Relaxed surfaces of ZrN7Y6CaO (P4/mmm)

Miller indices refer to the conventional cell with roughly a = 3.4 Å, c = 19.3 Å. A slab's termination, or an adsorbate's site, needn't be the most stable one. Unless it was free, the lattice is the bulk crystal's, which may come from another functional.

A (001) slab with CaO beyond the crystal's formula (Ca2N7O2Y6Zr), relaxed in r2SCAN+rVV10:
18
Lattice="3.4157 0 0 0 3.4157 0 0 0 34.6158" pbc="T T F"
Ca 0 0 7.653
O 1.708 1.708 7.728
N 0 0 10.091
Y 1.708 1.708 10.062
Y 0 0 12.498
N 1.708 1.708 12.527
Y 1.708 1.708 14.949
N 0 0 15.054
Zr 0 0 17.308
N 1.708 1.708 17.308
N 0 0 19.562
Y 1.708 1.708 19.667
Y 0 0 22.118
N 1.708 1.708 22.089
N 0 0 24.525
Y 1.708 1.708 24.554
O 1.708 1.708 26.888
Ca 0 0 26.963

A (001) slab with Ca3N5Y6ZrO3 beyond the crystal's formula (Ca6N26O6Y24Zr4), relaxed in r2SCAN+rVV10:
66
Lattice="3.4157 0 0 0 6.8314 0 0 0 53.9316" pbc="T T F"
Ca 0 0 7.48
Ca 0 3.416 7.588
O 1.708 1.687 7.769
O 1.708 5.144 7.769
Y 1.708 1.789 10.071
N 0 3.416 10.057
Y 1.708 5.043 10.071
N 1.708 1.702 12.474
Y 0 3.416 12.548
N 1.708 5.13 12.474
Y 0 0 12.597
N 0 0 15.015
Y 1.708 1.714 14.966
N 0 3.416 15.025
Y 1.708 5.117 14.966
Zr 0 0 17.308
N 1.708 1.707 17.311
Zr 0 3.416 17.305
N 1.708 5.125 17.311
N 0 0 19.56
N 0 3.416 19.564
Y 1.708 1.709 19.663
Y 1.708 5.123 19.663
Y 0 0 22.109
N 1.708 1.708 22.09
Y 0 3.416 22.108
N 1.708 5.124 22.09
N 0 0 24.505
Y 1.708 1.708 24.538
N 0 3.416 24.505
Y 1.708 5.123 24.538
Ca 0 0 26.966
O 1.708 1.708 26.966
Ca 0 3.416 26.966
O 1.708 5.124 26.966
N 0 0 29.427
Y 1.708 1.708 29.394
N 0 3.416 29.426
Y 1.708 5.123 29.394
Y 0 0 31.823
N 1.708 1.708 31.841
Y 0 3.416 31.823
N 1.708 5.124 31.841
Y 1.708 1.709 34.269
Y 1.708 5.123 34.269
N 0 0 34.372
N 0 3.416 34.367
Zr 0 0 36.624
N 1.708 1.707 36.621
Zr 0 3.416 36.626
N 1.708 5.125 36.621
N 0 0 38.917
N 0 3.416 38.906
Y 1.708 1.714 38.965
Y 1.708 5.117 38.965
Y 0 0 41.334
Y 0 3.416 41.383
N 1.708 1.702 41.458
N 1.708 5.13 41.458
Y 1.708 1.789 43.861
N 0 3.416 43.875
Y 1.708 5.043 43.861
O 1.708 1.687 46.162
O 1.708 5.144 46.162
Ca 0 3.416 46.344
Ca 0 0 46.452
